Relaxed point defects in CuIn3Te2Sb2 (Cm)

Each is one defect in a periodic cell, named by the atoms that it adds and removes. Nearby atoms may have rearranged, and its site needn't be the most stable one. Unless it was free, the lattice is the bulk crystal's, which may come from another functional.

One Te vacancy (Cu6In18Sb12Te11, charge +2), relaxed in r2SCAN+rVV10:
47
Lattice="6.0865 -6.7713 7.6252 6.0865 6.7713 7.6252 -8.8506 -6.7713 7.6796" pbc="T T T"
Cu 0.055 -0.004 0.119
In -0.507 -2.29 3.877
Sb -0.121 -4.571 5.462
Sb -0.21 -0.002 5.457
In 2.553 -0.002 5.643
In 2.631 -4.482 5.66
Te -3.97 -4.547 7.224
Te 3.588 -2.235 7.153
Te 3.584 2.232 7.154
Cu -1.532 -4.025 7.419
Cu 6.128 -2.263 7.725
Cu -1.364 0.002 7.707
Cu 6.125 2.249 7.719
Te 6.633 -0.004 8.838
Te 6.613 -4.516 8.87
Te -0.833 -2.176 8.925
Te 6.61 4.504 8.864
In 1.913 -2.203 9.44
In 1.911 2.208 9.445
In 2.425 -6.769 9.619
In -5.599 -4.48 9.571
Sb -4.795 -6.775 10.938
Sb 2.747 0.001 10.934
Sb 2.748 -9.147 10.962
Sb 2.745 -4.391 10.963
In 5.537 0 11.433
In 5.577 -4.48 11.507
In -1.961 -2.206 11.512
In -2.151 -6.777 11.856
Sb -1.533 -4.427 13.15
Sb 5.965 -2.197 13.092
Sb -1.524 -9.119 13.157
Sb -1.555 0 13.167
In 1.237 -9.023 13.327
In 1.226 -4.526 13.324
In 8.719 -2.293 13.283
In 1.206 -0.003 13.268
Te 9.715 -0.002 14.738
Te 2.182 -6.772 14.826
Te 2.111 -2.232 14.848
Cu 4.55 -2.75 15.045
Te 5.254 -4.594 16.554
In 0.503 -6.773 17.149
In 0.484 -2.298 17.195
Sb 1.349 -9.006 18.584
Sb 1.347 -4.541 18.587
In 4.122 -4.561 19.14

One Te vacancy (Cu6In18Sb12Te11, charge -2), relaxed in r2SCAN+rVV10:
47
Lattice="6.0865 -6.7713 7.6252 6.0865 6.7713 7.6252 -8.8506 -6.7713 7.6796" pbc="T T T"
In -0.599 -2.28 3.852
Sb -0.172 -4.567 5.432
Sb -0.169 0.002 5.444
In 2.62 -4.605 5.508
In 2.606 0.003 5.748
Te -3.95 -4.593 7.244
Te 3.505 -2.371 7.173
Te 3.505 2.373 7.179
Cu 6.068 -2.273 7.625
Cu 6.07 2.27 7.622
Cu -1.367 -4.574 7.694
Cu -8.788 -6.771 7.754
Cu -0.854 -0.003 7.844
Te 6.717 -0.001 8.693
Te -0.822 -6.772 8.946
Te 6.632 -4.505 8.877
Te -0.862 -2.303 8.88
Te 6.636 4.507 8.875
In 1.913 -6.762 9.643
In 1.886 -2.361 9.602
In 1.886 2.376 9.609
In -5.539 -4.46 9.654
Sb 2.759 0.006 10.86
Sb -4.743 -6.769 11.044
Sb 2.63 -8.968 11.227
Sb 2.63 -4.556 11.224
In 5.619 0.002 11.318
In 5.485 -4.487 11.479
In -2.086 -2.237 11.472
In -1.926 -6.764 11.609
Sb -1.527 -9.103 13.091
Sb -1.512 -4.433 13.096
Sb 5.918 -2.201 13.056
In 8.708 -2.164 13.142
Sb -1.548 0.003 13.092
In 1.228 0.004 13.255
In 1.224 -8.812 13.836
In 1.242 -4.733 13.845
Te 2.141 -2.168 14.871
Te 9.635 0.005 14.857
Cu 4.724 -2.203 15.319
In 0.854 -6.78 15.98
Te 5.227 -4.474 16.504
In 0.551 -2.31 17.279
Sb 1.261 -8.711 18.33
Sb 1.261 -4.835 18.323
In 3.996 -4.532 19.093

One Sb vacancy (Cu6In18Sb11Te12, charge -3), relaxed in r2SCAN+rVV10:
47
Lattice="6.0865 -6.7713 7.6252 6.0865 6.7713 7.6252 -8.8506 -6.7713 7.6796" pbc="T T T"
In -0.513 -2.175 3.872
In 3.316 -0.042 5.006
Sb -0.153 -4.501 5.471
Sb 0.298 -0.001 5.458
In 2.65 -4.467 5.569
Te -3.979 -4.5 7.204
Te 3.573 -2.262 7.168
Te 3.556 2.222 7.153
Cu -1.132 -0.007 7.645
Cu 6.026 -6.772 7.717
Cu -1.4 -4.564 7.701
Cu 6.146 -2.335 7.742
Cu 6.121 2.289 7.747
Te 6.695 -4.571 8.914
Te -0.838 -2.285 8.901
Te 6.697 -0.018 8.865
Te 6.648 4.543 8.897
Te -1.111 -6.773 9.054
In 1.729 -6.768 9.491
In 1.932 -2.283 9.49
In 1.93 2.271 9.486
In -5.504 -8.302 9.828
In -5.422 -5.268 9.82
Sb 2.725 -8.982 10.928
Sb 2.74 -4.564 10.937
Sb 2.723 -0.005 10.932
In 5.59 -4.589 11.5
In -2.095 -2.275 11.523
In 5.558 0.003 11.474
In -2.543 -6.739 11.694
Sb -1.603 -9.002 13.125
Sb 5.935 -2.263 13.101
Sb -1.623 0.005 13.108
Sb -1.581 -4.515 13.152
In 8.741 -2.318 13.2
In 1.186 -9.001 13.297
In 1.207 -4.529 13.31
In 1.184 0.004 13.31
Te 2.299 -6.776 14.783
Te 9.553 -0.002 14.769
Te 2.099 -2.251 14.853
Cu 4.682 -2.214 15.327
Te 5.246 -4.497 16.523
In 0.645 -6.777 17.294
Sb 1.249 -9.29 18.409
Sb 1.245 -4.263 18.406
In 3.991 -4.488 19.143

One Sb vacancy (Cu6In18Sb11Te12, charge -1), relaxed in r2SCAN+rVV10:
47
Lattice="6.0865 -6.7713 7.6252 6.0865 6.7713 7.6252 -8.8506 -6.7713 7.6796" pbc="T T T"
In -0.188 -2.15 4.089
In 1.514 0.001 5.1
Sb -0.141 -4.609 5.473
In 2.626 -4.511 5.709
Te 3.41 -2.063 6.993
Te 3.416 2.057 6.997
Te -3.881 -4.518 7.193
Cu 5.989 -2.276 7.649
Cu -1.315 -4.573 7.728
Cu 5.997 2.253 7.655
Cu -8.765 -6.776 7.756
Te 6.631 -0.013 8.775
Te 6.582 -4.493 8.863
Te -0.713 -2.304 8.864
Te 6.585 4.483 8.858
Te -0.833 -6.778 8.989
In -5.596 -4.558 9.492
In 2.092 -2.338 9.488
In 2.096 2.333 9.493
In 1.949 -6.767 9.598
Sb 2.754 -0.005 10.905
Sb 2.984 -8.973 11.009
Sb 2.986 -4.564 11.015
Sb -4.933 -6.769 11.073
In 5.552 0 11.4
In -1.943 -2.257 11.456
In -2.048 -6.772 11.581
In 5.901 -4.617 11.719
Sb -1.545 -9.066 13.129
Sb -1.548 -4.479 13.129
Sb 5.951 -2.16 13.1
Sb -1.537 -0.004 13.092
In 1.256 -9.048 13.231
In 1.252 -4.495 13.235
In 8.717 -2.266 13.34
In 1.245 -0.004 13.281
Te 2.213 -6.773 14.805
Te 2.205 -2.258 14.824
Te 9.68 0 14.847
Cu 4.773 -2.214 15.353
Cu 4.588 -6.77 15.81
Te 5.378 -4.472 16.496
In 0.491 -2.213 17.122
In 0.521 -6.772 17.169
Sb 1.324 -9.057 18.575
Sb 1.327 -4.489 18.575
In 4.145 -4.518 19.086

One Sb vacancy (Cu6In18Sb11Te12, charge -2, atomic moments summing to 0.6 μB), relaxed in r2SCAN+rVV10:
47
Lattice="6.0865 -6.7713 7.6252 6.0865 6.7713 7.6252 -8.8506 -6.7713 7.6796" pbc="T T T"
In -0.534 -2.196 3.854
In 3.2 -0.053 5.036
Sb 0.216 -0.004 5.449
Sb -0.144 -4.499 5.47
In 2.662 -4.472 5.584
Te 3.57 2.204 7.149
Te -3.973 -4.496 7.207
Te 3.588 -2.253 7.172
Cu 6.041 -6.774 7.728
Cu -1.399 -4.558 7.696
Cu -1.174 -0.003 7.656
Cu 6.154 -2.329 7.76
Cu 6.125 2.284 7.757
Te 6.75 -4.584 8.902
Te -0.848 -2.282 8.889
Te 6.684 -0.015 8.874
Te 6.692 4.549 8.888
Te -1.063 -6.772 9.024
In 1.768 -6.769 9.49
In 1.915 -2.263 9.487
In 1.916 2.254 9.478
In -5.455 -8.328 9.866
In -5.353 -5.252 9.854
Sb 2.713 -9.003 10.916
Sb 2.727 -4.545 10.926
Sb 2.719 -0.003 10.938
In 5.571 -4.576 11.481
In -2.098 -2.247 11.515
In 5.546 -0.002 11.493
In -2.519 -6.721 11.64
Sb -1.632 -9.004 13.117
Sb -1.603 -4.495 13.144
Sb 5.948 -2.273 13.098
Sb -1.607 0.005 13.119
In 8.756 -2.32 13.212
In 1.174 -9 13.289
In 1.199 -4.523 13.308
In 1.195 0.004 13.326
Te 2.269 -6.775 14.783
Te 9.577 -0.006 14.77
Te 2.107 -2.25 14.862
Cu 4.685 -2.218 15.322
Te 5.238 -4.496 16.515
In 0.624 -6.777 17.281
Sb 1.25 -9.266 18.414
Sb 1.25 -4.289 18.416
In 3.991 -4.508 19.144

One Sb vacancy (Cu6In18Sb11Te12, charge -4, atomic moments summing to 0.6 μB), relaxed in r2SCAN+rVV10:
47
Lattice="6.0865 -6.7713 7.6252 6.0865 6.7713 7.6252 -8.8506 -6.7713 7.6796" pbc="T T T"
Cu 0.001 -0.011 0.087
In -0.523 -2.178 3.84
In 3.119 -0.015 5.052
Sb -0.139 -4.478 5.456
Sb 0.131 -0.007 5.501
In 2.664 -4.456 5.57
Te -3.967 -4.5 7.22
Te 3.571 -2.249 7.182
Te 3.557 2.225 7.18
Cu -1.385 -4.553 7.682
Cu -1.22 -0.003 7.696
Cu 6.147 2.284 7.713
Te 6.711 -4.555 8.896
Te -0.848 -2.289 8.927
Te 6.695 -0.009 8.888
Te 6.699 4.528 8.891
Te -0.972 -6.771 8.968
In 1.806 -6.772 9.464
In 1.925 -2.289 9.496
In 1.919 2.279 9.498
In -5.409 -8.265 9.887
In -5.377 -5.293 9.898
Sb 2.72 -8.989 10.949
Sb 2.733 -0.004 10.931
Sb 2.728 -4.561 10.953
In -2.747 -6.757 11.435
In 5.575 -4.597 11.473
In 5.565 -0.001 11.498
In -2.066 -2.314 11.574
Sb -1.618 -8.885 13.077
Sb -1.61 -4.644 13.086
Sb 5.955 -2.293 13.085
Sb -1.578 0.005 13.102
In 8.757 -2.329 13.198
In 1.159 -9.008 13.316
In 1.165 -4.534 13.322
In 1.219 0.002 13.323
Te 9.615 -0.004 14.735
Te 2.239 -6.775 14.832
Te 2.119 -2.265 14.849
Cu 4.703 -2.221 15.309
Cu -2.686 -9.085 15.393
Te 5.235 -4.488 16.551
In 0.634 -6.777 17.333
Sb 1.276 -9.295 18.421
Sb 1.271 -4.253 18.418
In 4.016 -4.448 19.196

One Cu vacancy (Cu5In18Sb12Te12, charge -1), relaxed in r2SCAN+rVV10:
47
Lattice="6.0865 -6.7713 7.6252 6.0865 6.7713 7.6252 -8.8506 -6.7713 7.6796" pbc="T T T"
In -0.502 -2.264 3.788
Sb -0.174 -0.003 5.44
Sb -0.168 -4.49 5.464
In 2.598 -0.004 5.636
In 2.602 -4.559 5.664
Te -3.915 -4.515 7.203
Te 3.567 -2.261 7.175
Te 3.566 2.256 7.174
Cu -1.344 -4.505 7.723
Cu 6.143 -2.269 7.726
Cu -1.336 -0.001 7.714
Cu 6.141 2.266 7.721
Te 6.627 -4.558 8.801
Te 6.622 4.552 8.801
Te -0.841 -6.773 8.863
Te -0.84 -2.251 8.897
Te 6.625 -0.002 8.87
In 1.904 -6.769 9.467
In -5.61 -4.49 9.539
In 1.907 -2.258 9.515
In 1.905 2.262 9.514
Sb 2.745 -9.014 10.93
Sb -4.736 -6.771 10.937
Sb 2.747 -4.526 10.931
Sb 2.727 0.002 10.955
In 5.587 -4.512 11.412
In -1.924 -6.774 11.493
In -1.891 -2.171 11.545
In 5.546 -0.001 11.501
Sb -1.567 -9.04 13.108
Sb -1.567 -4.507 13.106
Sb 5.918 -2.284 13.088
In 1.205 -9.032 13.293
In 1.205 -4.516 13.292
In 8.689 -2.216 13.289
Sb -1.629 0 13.305
In 1.146 0 13.294
Te 2.172 -6.774 14.832
Te 2.168 -2.258 14.827
Te 9.688 -0.001 14.815
Cu 4.74 -2.269 15.347
Te 5.245 -4.521 16.523
In 0.513 -6.77 17.186
In 0.473 -2.277 17.161
Sb 1.375 -9.029 18.599
Sb 1.371 -4.51 18.598
In 4.191 -4.601 19.171

One In vacancy (Cu6In17Sb12Te12, charge -3), relaxed in r2SCAN+rVV10:
47
Lattice="6.0865 -6.7713 7.6252 6.0865 6.7713 7.6252 -8.8506 -6.7713 7.6796" pbc="T T T"
In -0.767 -2.239 3.849
Sb -0.189 -4.47 5.472
Sb -0.17 -0.002 5.477
In 2.601 -4.584 5.696
In 2.588 0.001 5.673
Te -3.898 -4.487 7.172
Te 3.551 -2.271 7.198
Te 3.549 2.274 7.199
Cu 6.024 -6.768 7.645
Cu 6.137 -2.262 7.693
Cu 6.137 2.264 7.687
Cu -1.33 -4.597 7.775
Cu -1.293 -0.009 7.773
Te -0.635 -6.78 8.92
Te 6.607 -4.528 8.879
Te -0.785 -2.293 8.919
Te 6.633 0.003 8.896
Te 6.603 4.529 8.874
In -5.582 -4.515 9.519
In 1.982 -2.48 9.67
In 1.98 2.474 9.671
Sb 2.617 -8.492 10.702
Sb 2.624 -5.055 10.7
Sb 2.71 -0.003 10.873
Sb -4.725 -6.771 10.964
In -1.863 -6.771 11.381
In 5.322 -4.532 11.478
In -1.901 -2.288 11.53
In 5.493 0.002 11.537
Sb -1.5 -8.976 13.125
Sb -1.496 -4.568 13.124
Sb 5.901 -2.299 13.09
Sb -1.533 -0.001 13.132
In 1.31 -8.989 13.155
In 1.312 -4.562 13.151
In 8.689 -2.185 13.322
In 1.254 -0.006 13.285
Te 2.192 -2.293 14.796
Te 2.196 -6.775 14.866
Te 9.549 0.002 14.907
Cu 4.762 -2.189 15.391
Te 5.3 -4.492 16.539
In 0.502 -2.252 17.141
In 0.538 -6.77 17.194
Sb 1.358 -9.05 18.614
Sb 1.358 -4.49 18.611
In 4.187 -4.485 19.153

One interstitial Te atom (Cu6In18Sb12Te13, charge -2), relaxed in r2SCAN+rVV10:
49
Lattice="6.0865 -6.7713 7.6252 6.0865 6.7713 7.6252 -8.8506 -6.7713 7.6796" pbc="T T T"
Cu 0.053 0.023 0.182
In -0.511 -2.245 3.907
In 2.862 -4.646 5.42
Sb 0.117 -4.508 5.457
Sb -0.106 0.035 5.495
In 2.673 0.02 5.611
Te -3.247 -4.882 6.068
Te 3.652 -2.319 6.966
Te 3.6 2.101 7.394
Cu -1.196 -4.55 7.651
Cu 6.18 2.249 7.778
Te -4.436 -2.847 8.206
Te -0.974 -2.251 8.861
Te 6.658 -0.022 8.903
Te 6.671 4.52 8.917
Te -0.838 -6.731 8.95
Te 6.527 -4.462 8.953
In 1.836 -2.168 9.154
In 1.879 -6.623 9.648
In 1.974 2.113 9.753
In -5.849 -4.299 10.089
Sb 2.797 -8.968 10.835
Sb -4.736 -6.718 10.899
Sb 2.678 -4.261 10.864
Sb 2.758 -0.267 10.971
In -2.168 -2.219 11.509
In 5.596 -0.007 11.546
In -1.966 -6.673 11.55
In 5.426 -4.459 11.575
Sb -1.535 -8.975 13.073
In 1.248 -8.838 13.16
Sb -1.595 -4.406 13.154
In 1.158 -4.201 13.185
Sb 5.889 -2.243 13.239
Sb -1.629 0.004 13.167
In 1.109 -0.193 13.299
In 8.604 -2.311 13.863
Te 2.278 -6.382 14.459
Te 2.172 -2.22 14.97
Te 9.653 0.117 14.998
Cu 4.722 -6.728 15.322
Cu -2.683 -9.002 15.35
Cu 4.738 -2.257 15.493
Te 5.362 -4.539 16.557
In 0.611 -7.129 16.85
In 0.547 -2.36 17.293
Sb 1.492 -4.788 18.341
In 4.207 -4.498 19.137
Sb 1.08 -8.817 19.182

One interstitial Te atom (Cu6In18Sb12Te13, charge -1, atomic moments summing to 0.6 μB), relaxed in r2SCAN+rVV10:
49
Lattice="6.0865 -6.7713 7.6252 6.0865 6.7713 7.6252 -8.8506 -6.7713 7.6796" pbc="T T T"
Cu 0.065 0.028 0.164
In -0.514 -2.243 3.887
In 2.863 -4.598 5.446
Sb 0.119 -4.508 5.42
Sb -0.123 0.017 5.496
In 2.647 -0.012 5.674
Te -3.283 -4.795 6.179
Te 3.626 -2.32 7.059
Te 3.579 2.182 7.309
Cu -1.088 -4.556 7.643
Cu -1.352 0.024 7.71
Cu 6.146 2.261 7.761
Te -4.434 -3.016 8.248
Te -0.838 -6.742 8.941
Te -0.935 -2.264 8.862
Te 6.653 -0.016 8.861
Te 6.656 4.525 8.896
Te 6.526 -4.477 8.962
In 1.846 -2.223 9.275
In 1.881 -6.627 9.61
In 1.953 2.205 9.655
In -5.875 -4.402 10.147
Sb 2.792 -8.944 10.843
Sb 2.672 -4.325 10.942
Sb 2.766 -0.153 10.893
Sb -4.729 -6.776 10.984
In -2.081 -2.221 11.509
In 5.594 0.005 11.496
In -1.934 -6.691 11.554
In 5.432 -4.477 11.577
Sb -1.556 -9.001 13.09
In 1.218 -8.853 13.16
Sb -1.593 -4.424 13.159
Sb 5.85 -2.222 13.193
In 1.142 -0.163 13.225
Sb -1.603 0.018 13.157
In 1.16 -4.258 13.268
In 8.565 -2.22 13.752
Te 2.255 -6.48 14.569
Te 2.173 -2.187 14.945
Te 9.665 0.127 14.966
Cu -2.699 -9.024 15.37
Cu 4.732 -2.25 15.466
Te 5.334 -4.527 16.525
In 0.592 -7.061 16.91
In 0.527 -2.327 17.258
Sb 1.485 -4.719 18.359
Sb 1.156 -8.845 19.086
In 4.214 -4.501 19.115

One interstitial Sb atom (Cu6In18Sb13Te12, charge +1), loosely relaxed in r2SCAN+rVV10:
49
Lattice="6.0865 -6.7713 7.6252 6.0865 6.7713 7.6252 -8.8506 -6.7713 7.6796" pbc="T T T"
In -0.548 -2.087 3.634
Sb -0.082 -4.31 5.243
In 2.677 -4.452 5.579
Sb -0.288 -0.068 5.554
In 2.455 0.012 5.692
Te -3.964 -4.429 7.144
Te 3.544 2.267 7.139
Te 3.534 -2.221 7.182
Cu -1.426 -4.206 7.393
Cu 6.069 2.258 7.719
Cu -8.588 -6.669 7.78
Sb -0.469 -6.568 7.805
Cu -1.497 -0.194 7.766
Cu 6.005 -2.322 7.965
Te 6.682 4.542 8.722
Te 6.608 0.011 8.857
Te -0.83 -2.321 8.979
Te 6.608 -4.506 9.085
In 2.022 -6.73 9.167
In -5.547 -4.439 9.536
In 1.922 -2.248 9.539
In 1.902 2.308 9.475
Te -0.946 -8.029 10.101
Sb 2.736 -8.924 10.821
Sb 2.724 -4.564 10.86
Sb 2.764 0.048 10.879
Sb -4.98 -6.767 10.955
In 5.527 0.102 11.448
In -1.934 -2.232 11.599
In 5.451 -4.528 11.686
In -2.455 -6.829 12.069
Sb -1.432 0.08 13.114
In 1.109 -8.982 13.169
In 1.201 -4.59 13.213
Sb -1.56 -4.483 13.197
Sb 6.007 -2.111 13.153
In 8.806 -2.173 13.286
In 1.314 0.029 13.26
Sb -1.671 -9.223 13.386
Te 9.942 0.103 14.615
Te 2.19 -2.292 14.727
Te 2.094 -6.814 14.801
Cu 4.734 -2.325 15.406
Te 5.259 -4.717 16.395
In 0.486 -6.745 17.144
In 0.554 -2.281 17.072
Sb 1.401 -4.492 18.508
Sb 1.383 -8.976 18.564
In 4.192 -4.501 19.053

One interstitial Sb atom (Cu6In18Sb13Te12, charge +3), relaxed in r2SCAN+rVV10:
49
Lattice="6.0865 -6.7713 7.6252 6.0865 6.7713 7.6252 -8.8506 -6.7713 7.6796" pbc="T T T"
Cu 0.009 -0.056 0.068
In -0.585 -2.375 3.804
Sb -0.031 -0.015 5.323
Sb -0.139 -4.511 5.535
In 2.619 -4.517 5.661
In 2.734 0.029 5.715
Te -3.872 -4.513 7.213
Te 3.569 -2.268 7.192
Te 3.633 2.255 7.237
Cu -1.355 -4.518 7.735
Cu 6.094 -2.197 7.686
Cu -1.286 0.027 7.695
Te 6.719 -4.51 8.629
Te -0.816 -6.787 8.833
Te -0.817 -2.243 8.828
Te 6.647 0.007 8.854
Te 6.65 4.508 8.856
In 1.908 -6.765 9.503
In -5.539 -4.513 9.518
In 1.909 -2.268 9.503
In 2.047 2.252 9.572
Sb 2.766 -4.517 10.939
Sb 2.725 -8.991 10.959
Sb -4.733 -6.754 10.959
Sb 2.727 -0.045 10.962
In 5.697 -4.51 11.18
In -1.929 -6.78 11.422
In -1.921 -2.245 11.422
In 5.501 0.129 11.425
Sb 6.054 -2.232 12.946
Sb -1.652 -4.513 13.051
Sb -1.538 -8.917 13.151
Sb -1.537 -0.111 13.157
In 1.217 -9.077 13.313
In 1.086 -4.516 13.284
In 8.82 -2.289 13.34
In 1.22 0.05 13.316
Sb 4.323 -4.51 14.011
Te 9.658 0.008 14.821
Te 2.108 -6.808 14.874
Te 2.109 -2.224 14.874
Cu 4.805 -2.282 15.32
Cu -2.65 -4.513 15.396
Te 5.329 -4.514 16.784
In 0.49 -6.786 17.258
In 0.491 -2.254 17.26
Sb 1.36 -9.05 18.591
Sb 1.346 -4.519 18.613
In 4.037 -4.516 19.426

One interstitial Sb atom (Cu6In18Sb13Te12, charge -1), relaxed in r2SCAN+rVV10:
49
Lattice="6.0865 -6.7713 7.6252 6.0865 6.7713 7.6252 -8.8506 -6.7713 7.6796" pbc="T T T"
In -0.5 -2.101 3.833
Sb -0.128 -4.382 5.344
Sb -0.268 0.096 5.536
In 2.63 -4.542 5.62
In 2.474 -0.016 5.707
Te -3.849 -4.557 7.171
Te 3.566 -2.277 7.165
Te 3.507 2.247 7.224
Cu -1.26 -4.437 7.611
Cu 6.089 -2.33 7.774
Sb -0.537 -6.955 7.923
Cu 5.952 2.269 8.111
Te -0.807 -2.118 8.718
Te 6.709 -4.601 8.791
Te 6.63 -0.072 8.906
Te 6.631 4.617 8.866
In 1.872 -6.846 9.241
In -5.485 -4.589 9.534
In 1.892 -2.303 9.495
In 1.907 2.294 9.6
Te -1.079 -5.393 10.196
Sb 2.711 -4.63 10.835
Sb 2.765 -8.943 10.921
Sb 2.786 -0.034 10.883
Sb -4.849 -6.864 11.041
In 5.521 -4.578 11.336
In -1.832 -2.516 11.409
In 5.563 0.018 11.511
In -2.273 -6.819 12.19
Sb 5.963 -2.343 12.951
Sb -1.45 -0.151 12.973
In 1.072 -4.623 13.166
In 8.738 -2.272 13.229
In 1.293 -0.034 13.25
Sb -1.51 -9.221 13.254
In 1.261 -9.056 13.282
Sb -1.682 -4.409 13.562
Te 9.835 -0.023 14.649
Te 2.108 -2.371 14.737
Te 2.128 -6.771 14.812
Cu 4.617 -2.461 15.154
Cu -2.575 -0.004 15.197
Cu 4.645 -6.646 15.375
Te 5.262 -4.476 16.535
In 0.526 -2.32 17.124
In 0.528 -6.839 17.171
Sb 1.425 -9.099 18.555
Sb 1.371 -4.558 18.556
In 4.17 -4.597 19.125

One interstitial Sb atom (Cu6In18Sb13Te12, charge -3), loosely relaxed in r2SCAN+rVV10:
49
Lattice="6.0865 -6.7713 7.6252 6.0865 6.7713 7.6252 -8.8506 -6.7713 7.6796" pbc="T T T"
In -0.631 -2.29 3.772
Sb -0.252 -4.528 5.428
In 2.622 -0.064 5.423
Sb -0.135 -0.041 5.384
In 2.521 -4.559 5.501
Te 3.548 -2.298 6.996
Te 3.295 2.232 7.095
Te -3.923 -4.415 7.24
Cu 5.9 2.098 7.466
Cu 5.998 -6.833 7.699
Cu -1.356 -4.501 7.698
Cu 6.077 -2.23 7.663
Cu -1.113 -0.042 7.72
Te 6.628 -4.533 8.737
Te 6.44 4.38 8.733
Te -0.763 -2.287 8.849
Te -0.809 -6.721 8.898
Te 6.222 -0.033 9.015
In 1.985 -2.326 9.381
In 1.917 -6.788 9.509
In 1.799 2.162 9.503
In -5.596 -4.392 9.604
Sb -4.872 -6.914 10.674
Sb 2.869 -4.541 10.84
Sb 2.661 -9.102 10.882
Sb 2.468 -0.074 11.03
In 5.633 -4.525 11.4
In -2.065 -6.666 11.46
In 5.229 -0.081 11.613
In -0.947 -2.333 11.692
Sb -2.861 -4.21 12.558
In 1.12 -3.743 12.887
In 8.673 -2.208 12.982
Sb -1.511 -8.882 13.113
Sb 5.901 -2.32 13.137
Sb -1.732 -0.014 13.102
In 1.294 -8.894 13.338
In 1.021 0.14 13.48
Sb -0.589 -5.454 14.197
Te 2.492 -6.793 14.723
Te 9.538 -0.018 14.735
Te 2.293 -2.06 14.881
Cu 4.841 -2.247 15.45
Te 5.155 -4.536 16.563
In 0.318 -6.707 16.743
In 0.348 -2.449 16.976
Sb 1.418 -8.776 18.361
Sb 1.296 -4.62 18.474
In 4.075 -4.422 19.211

One interstitial Sb atom (Cu6In18Sb13Te12, charge +2, atomic moments summing to 0.5 μB), loosely relaxed in r2SCAN+rVV10:
49
Lattice="6.0865 -6.7713 7.6252 6.0865 6.7713 7.6252 -8.8506 -6.7713 7.6796" pbc="T T T"
In -0.563 -2.395 3.776
Sb -0.043 -0.08 5.306
Sb -0.184 -4.516 5.549
In 2.576 -4.52 5.659
In 2.708 0.023 5.697
Te -3.905 -4.516 7.196
Te 3.562 -2.271 7.173
Te 3.595 2.258 7.228
Cu 6.083 -2.206 7.67
Cu -1.291 -0.032 7.684
Cu 6.086 6.718 7.681
Cu -1.398 -4.519 7.751
Te 6.705 -4.512 8.634
Te -0.816 -2.263 8.845
Te 6.63 0.02 8.804
Te 6.636 4.501 8.82
Te -0.814 -6.766 8.857
In 1.914 -6.75 9.507
In -5.55 -4.513 9.513
In 1.916 -2.28 9.499
In 2.02 2.254 9.59
Sb 2.797 -4.512 10.927
Sb 2.73 -8.986 10.962
Sb -4.722 -6.741 10.969
Sb 2.733 -0.048 10.962
In 5.722 -4.503 11.216
In -1.912 -6.748 11.449
In -1.908 -2.273 11.441
In 5.527 0.139 11.391
Sb 6.048 -2.163 12.938
Sb -1.549 -8.917 13.144
Sb -1.541 -4.508 13.085
Sb -1.548 -0.116 13.152
In 1.206 -9.057 13.315
In 1.227 -4.514 13.324
In 8.8 -2.276 13.322
In 1.21 0.019 13.317
Sb 4.495 -4.514 14.059
Te 9.651 0.013 14.81
Te 2.113 -6.836 14.901
Te 2.12 -2.197 14.906
Cu -2.684 -4.504 15.342
Cu 4.801 -2.223 15.312
Te 5.296 -4.515 16.821
In 0.468 -6.809 17.244
In 0.476 -2.232 17.255
Sb 1.369 -9.059 18.595
Sb 1.303 -4.524 18.606
In 3.999 -4.518 19.437

One interstitial Sb atom (Cu6In18Sb13Te12, charge -2, atomic moments summing to 0.5 μB), loosely relaxed in r2SCAN+rVV10:
49
Lattice="6.0865 -6.7713 7.6252 6.0865 6.7713 7.6252 -8.8506 -6.7713 7.6796" pbc="T T T"
In -0.611 -2.298 3.76
Sb -0.234 -4.524 5.422
Sb -0.168 -0.03 5.362
In 2.54 -4.55 5.512
In 2.592 -0.045 5.498
Te 3.58 -2.291 7.002
Te 3.322 2.235 7.143
Te -3.926 -4.431 7.24
Cu 5.918 2.149 7.498
Cu 5.985 -6.805 7.685
Cu -1.363 -4.485 7.684
Cu -1.215 -0.016 7.666
Te 6.641 -4.533 8.744
Te 6.473 4.417 8.716
Te -0.751 -2.254 8.782
Te -0.817 -6.702 8.888
Te 6.342 -0.03 8.954
In 1.989 -2.339 9.37
In 1.905 -6.771 9.532
In 1.787 2.173 9.534
In -5.59 -4.391 9.599
Sb -4.878 -6.876 10.749
Sb 2.672 -9.088 10.892
Sb 2.862 -4.534 10.865
Sb 2.538 -0.079 10.989
In -2.067 -6.794 11.438
In 5.635 -4.512 11.392
In -1.02 -2.292 11.606
In 5.314 -0.065 11.572
Sb -2.788 -4.286 12.545
In 1.079 -3.621 12.826
Sb -1.513 -8.995 13.082
Sb 5.865 -2.314 13.13
In 8.63 -2.227 13.078
Sb -1.711 -0.004 13.102
In 1.284 -8.945 13.333
In 1.057 0.141 13.418
Sb -0.609 -5.397 14.132
Te 2.349 -6.82 14.811
Te 9.532 -0.005 14.754
Te 2.258 -2.04 14.893
Cu -2.734 -9.02 15.325
Cu 4.804 -2.218 15.439
Te 5.157 -4.521 16.511
In 0.362 -6.858 16.922
In 0.362 -2.37 17.011
Sb 1.263 -4.602 18.443
Sb 1.442 -8.873 18.513
In 4.048 -4.489 19.132
